Relaxed crystal structures

Sc5Ti3N8 (R-3m), relaxed in r2SCAN+rVV10:
{"group": "R-3m", "cell": {"a": 6.181, "c": 15.2}, "sites": [["Sc", "3a", 0, 0, 0], ["Sc", "3b", 0, 0, 0.5], ["Sc", "9d", 0.5, 0, 0.5], ["Ti", "9e", 0.5, 0, 0], ["N", "6c", 0, 0, 0.2545], ["N", "18h", 0.1632, 0.8368, 0.5868]]}

Y4ScN5 (C2/m), relaxed in r2SCAN+rVV10:
{"group": "C2/m", "cell": {"a": 11.285, "b": 3.402, "c": 8.339, "beta": 119.5}, "sites": [["Sc", "2a", 0, 0, 0], ["Y", "4i", 0.2023, 0, 0.8033], ["Y", "4i", 0.4018, 0, 0.6054], ["N", "2c", 0, 0, 0.5], ["N", "4i", 0.1952, 0, 0.291], ["N", "4i", 0.4045, 0, 0.0951]]}

Sc9Sn2N8 (P-3m1), relaxed in r2SCAN+rVV10:
{"group": "P-3m1", "cell": {"a": 3.197, "c": 28.346}, "sites": [["Sc", "1a", 0, 0, 0], ["N", "2d", "1/3", "2/3", 0.0457], ["Sc", "2d", "2/3", "1/3", 0.0908], ["N", "2c", 0, 0, 0.1371], ["Sc", "2d", "1/3", "2/3", 0.1813], ["N", "2d", "2/3", "1/3", 0.2288], ["Sc", "2c", 0, 0, 0.2715], ["N", "2d", "1/3", "2/3", 0.3213], ["Sc", "2d", "2/3", "1/3", 0.3612], ["Sn", "2c", 0, 0, 0.4477]]}

Sc9Sn2N8 (P-3m1), relaxed in r2SCAN:
{"group": "P-3m1", "cell": {"a": 3.205, "c": 28.424}, "sites": [["Sc", "1a", 0, 0, 0], ["N", "2d", "1/3", "2/3", 0.0456], ["Sc", "2d", "2/3", "1/3", 0.0907], ["N", "2c", 0, 0, 0.137], ["Sc", "2d", "1/3", "2/3", 0.1812], ["N", "2d", "2/3", "1/3", 0.2286], ["Sc", "2c", 0, 0, 0.2712], ["N", "2d", "1/3", "2/3", 0.3211], ["Sc", "2d", "2/3", "1/3", 0.3608], ["Sn", "2c", 0, 0, 0.4476]]}

Sc9Sn2N8 (R-3m), no spin, relaxed in r2SCAN+rVV10:
{"group": "R-3m", "cell": {"a": 3.189, "c": 87.824}, "sites": [["Sc", "3a", 0, 0, 0], ["N", "6c", 0, 0, 0.3481], ["Sc", "6c", 0, 0, 0.696], ["N", "6c", 0, 0, 0.0443], ["Sc", "6c", 0, 0, 0.3919], ["N", "6c", 0, 0, 0.7406], ["Sc", "6c", 0, 0, 0.0877], ["N", "6c", 0, 0, 0.4371], ["Sc", "6c", 0, 0, 0.7834], ["Sn", "6c", 0, 0, 0.1464]]}

Sc9In2N8 (R-3m), no spin, relaxed in r2SCAN+rVV10:
{"group": "R-3m", "cell": {"a": 3.203, "c": 83.429}, "sites": [["Sc", "3a", 0, 0, 0], ["N", "6c", 0, 0, 0.3488], ["Sc", "6c", 0, 0, 0.6975], ["N", "6c", 0, 0, 0.0465], ["Sc", "6c", 0, 0, 0.3949], ["N", "6c", 0, 0, 0.7443], ["Sc", "6c", 0, 0, 0.0921], ["N", "6c", 0, 0, 0.4425], ["Sc", "6c", 0, 0, 0.7891], ["In", "6c", 0, 0, 0.152]]}

Sc14Sn3N13 (R-3m), relaxed in r2SCAN+rVV10:
{"group": "R-3m", "cell": {"a": 3.192, "c": 132.459}, "sites": [["N", "3a", 0, 0, 0], ["Sc", "6c", 0, 0, 0.6764], ["N", "6c", 0, 0, 0.3529], ["Sc", "6c", 0, 0, 0.0293], ["N", "6c", 0, 0, 0.7057], ["Sc", "6c", 0, 0, 0.3821], ["N", "6c", 0, 0, 0.0586], ["Sc", "6c", 0, 0, 0.7349], ["N", "6c", 0, 0, 0.4115], ["Sc", "6c", 0, 0, 0.0876], ["N", "6c", 0, 0, 0.7645], ["Sc", "6c", 0, 0, 0.4403], ["N", "6c", 0, 0, 0.1176], ["Sc", "6c", 0, 0, 0.7927], ["Sn", "6c", 0, 0, 0.4778], ["Sn", "3b", 0, 0, 0.5]]}

Sc3Sn4N2 (P-3m1), no spin, relaxed in r2SCAN+rVV10:
{"group": "P-3m1", "cell": {"a": 3.239, "c": 18.896}, "sites": [["Sc", "1a", 0, 0, 0], ["N", "2d", "1/3", "2/3", 0.0703], ["Sc", "2d", "2/3", "1/3", 0.1304], ["Sn", "2c", 0, 0, 0.2603], ["Sn", "2c", 0, 0, 0.4178]]}

Sc18Sn4N17 (P-3m1), relaxed in r2SCAN+rVV10:
{"group": "P-3m1", "cell": {"a": 3.186, "c": 57.962}, "sites": [["N", "1a", 0, 0, 0], ["Sc", "2d", "1/3", "2/3", 0.0223], ["N", "2d", "2/3", "1/3", 0.0447], ["Sc", "2c", 0, 0, 0.0669], ["N", "2d", "1/3", "2/3", 0.0893], ["Sc", "2d", "2/3", "1/3", 0.1115], ["N", "2c", 0, 0, 0.134], ["Sc", "2d", "1/3", "2/3", 0.1562], ["N", "2d", "2/3", "1/3", 0.1787], ["Sc", "2c", 0, 0, 0.2007], ["N", "2d", "1/3", "2/3", 0.2234], ["Sc", "2d", "2/3", "1/3", 0.2452], ["N", "2c", 0, 0, 0.2681], ["Sc", "2d", "1/3", "2/3", 0.2896], ["N", "2d", "2/3", "1/3", 0.313], ["Sc", "2c", 0, 0, 0.3338], ["N", "2d", "1/3", "2/3", 0.3583], ["Sc", "2d", "2/3", "1/3", 0.3778], ["Sn", "2c", 0, 0, 0.4207], ["Sn", "2c", 0, 0, 0.4733]]}

Sc18Sn4N17 (R-3m), relaxed in r2SCAN+rVV10:
{"group": "R-3m", "cell": {"a": 3.189, "c": 173.634}, "sites": [["N", "3a", 0, 0, 0], ["Sc", "6c", 0, 0, 0.3408], ["N", "6c", 0, 0, 0.6816], ["Sc", "6c", 0, 0, 0.0223], ["N", "6c", 0, 0, 0.3631], ["Sc", "6c", 0, 0, 0.7039], ["N", "6c", 0, 0, 0.0447], ["Sc", "6c", 0, 0, 0.3854], ["N", "6c", 0, 0, 0.7263], ["Sc", "6c", 0, 0, 0.067], ["N", "6c", 0, 0, 0.4079], ["Sc", "6c", 0, 0, 0.7485], ["N", "6c", 0, 0, 0.0895], ["Sc", "6c", 0, 0, 0.43], ["N", "6c", 0, 0, 0.7711], ["Sc", "6c", 0, 0, 0.1114], ["N", "6c", 0, 0, 0.4529], ["Sc", "6c", 0, 0, 0.7927], ["Sn", "6c", 0, 0, 0.1403], ["Sn", "6c", 0, 0, 0.1575]]}

Sc18Sb4N17 (P-3m1), relaxed in r2SCAN+rVV10:
{"group": "P-3m1", "cell": {"a": 3.193, "c": 58.937}, "sites": [["N", "1a", 0, 0, 0], ["Sc", "2d", "1/3", "2/3", 0.0219], ["N", "2d", "2/3", "1/3", 0.0439], ["Sc", "2c", 0, 0, 0.0658], ["N", "2d", "1/3", "2/3", 0.0878], ["Sc", "2d", "2/3", "1/3", 0.1096], ["N", "2c", 0, 0, 0.1317], ["Sc", "2d", "1/3", "2/3", 0.1534], ["N", "2d", "2/3", "1/3", 0.1756], ["Sc", "2c", 0, 0, 0.1972], ["N", "2d", "1/3", "2/3", 0.2195], ["Sc", "2d", "2/3", "1/3", 0.241], ["N", "2c", 0, 0, 0.2635], ["Sc", "2d", "1/3", "2/3", 0.2846], ["N", "2d", "2/3", "1/3", 0.3076], ["Sc", "2c", 0, 0, 0.328], ["N", "2d", "1/3", "2/3", 0.3521], ["Sc", "2d", "2/3", "1/3", 0.3711], ["Sb", "2c", 0, 0, 0.4129], ["Sb", "2c", 0, 0, 0.4757]]}

Sc18Sn4N17 (P4/mmm), relaxed in r2SCAN+rVV10:
{"group": "P4/mmm", "cell": {"a": 4.483, "c": 50.962}, "sites": [["Sc", "1a", 0, 0, 0], ["Sc", "1c", 0.5, 0.5, 0], ["N", "2f", 0, 0.5, 0], ["N", "2g", 0, 0, 0.0441], ["N", "2h", 0.5, 0.5, 0.0441], ["Sc", "4i", 0, 0.5, 0.044], ["Sc", "2g", 0, 0, 0.088], ["Sc", "2h", 0.5, 0.5, 0.088], ["N", "4i", 0, 0.5, 0.0882], ["N", "2g", 0, 0, 0.1323], ["N", "2h", 0.5, 0.5, 0.1323], ["Sc", "4i", 0, 0.5, 0.1321], ["Sc", "2g", 0, 0, 0.1761], ["Sc", "2h", 0.5, 0.5, 0.1761], ["N", "4i", 0, 0.5, 0.1764], ["N", "2g", 0, 0, 0.2206], ["N", "2h", 0.5, 0.5, 0.2206], ["Sc", "4i", 0, 0.5, 0.2201], ["Sc", "2g", 0, 0, 0.264], ["Sc", "2h", 0.5, 0.5, 0.264], ["N", "4i", 0, 0.5, 0.2646], ["N", "2g", 0, 0, 0.309], ["N", "2h", 0.5, 0.5, 0.309], ["Sc", "4i", 0, 0.5, 0.3079], ["Sc", "2g", 0, 0, 0.3514], ["Sc", "2h", 0.5, 0.5, 0.3515], ["N", "4i", 0, 0.5, 0.3519], ["Sn", "4i", 0, 0.5, 0.4003], ["Sc", "2g", 0, 0, 0.4597], ["Sn", "2h", 0.5, 0.5, 0.4524], ["Sn", "2e", 0, 0.5, 0.5]]}

Sc18Sn4N17 (P-3m1), relaxed in r2SCAN+rVV10:
{"group": "P-3m1", "cell": {"a": 3.189, "c": 115.294}, "sites": [["Sn", "1a", 0, 0, 0], ["Sn", "2c", 0, 0, 0.0255], ["Sc", "2d", "1/3", "2/3", 0.0466], ["N", "2d", "2/3", "1/3", 0.0564], ["Sc", "2c", 0, 0, 0.0686], ["N", "2d", "1/3", "2/3", 0.0791], ["Sc", "2d", "2/3", "1/3", 0.0908], ["N", "2c", 0, 0, 0.1017], ["Sc", "2d", "1/3", "2/3", 0.1132], ["N", "2d", "2/3", "1/3", 0.1242], ["Sc", "2c", 0, 0, 0.1355], ["N", "2d", "1/3", "2/3", 0.1466], ["Sc", "2d", "2/3", "1/3", 0.158], ["N", "2c", 0, 0, 0.1691], ["Sc", "2d", "1/3", "2/3", 0.1804], ["N", "2d", "2/3", "1/3", 0.1915], ["Sc", "2c", 0, 0, 0.2028], ["N", "2d", "1/3", "2/3", 0.214], ["Sc", "2d", "2/3", "1/3", 0.2252], ["N", "2c", 0, 0, 0.2364], ["Sc", "2d", "1/3", "2/3", 0.2476], ["N", "2d", "2/3", "1/3", 0.2589], ["Sc", "2c", 0, 0, 0.2701], ["N", "2d", "1/3", "2/3", 0.2813], ["Sc", "2d", "2/3", "1/3", 0.2925], ["N", "2c", 0, 0, 0.3038], ["Sc", "2d", "1/3", "2/3", 0.3149], ["N", "2d", "2/3", "1/3", 0.3262], ["Sc", "2c", 0, 0, 0.3373], ["N", "2d", "1/3", "2/3", 0.3487], ["Sc", "2d", "2/3", "1/3", 0.3597], ["N", "2c", 0, 0, 0.3712], ["Sc", "2d", "1/3", "2/3", 0.382], ["N", "2d", "2/3", "1/3", 0.3937], ["Sc", "2c", 0, 0, 0.4042], ["N", "2d", "1/3", "2/3", 0.4165], ["Sc", "2d", "2/3", "1/3", 0.4262], ["Sn", "2c", 0, 0, 0.4477], ["Sn", "2c", 0, 0, 0.4734], ["Sn", "1b", 0, 0, 0.5]]}
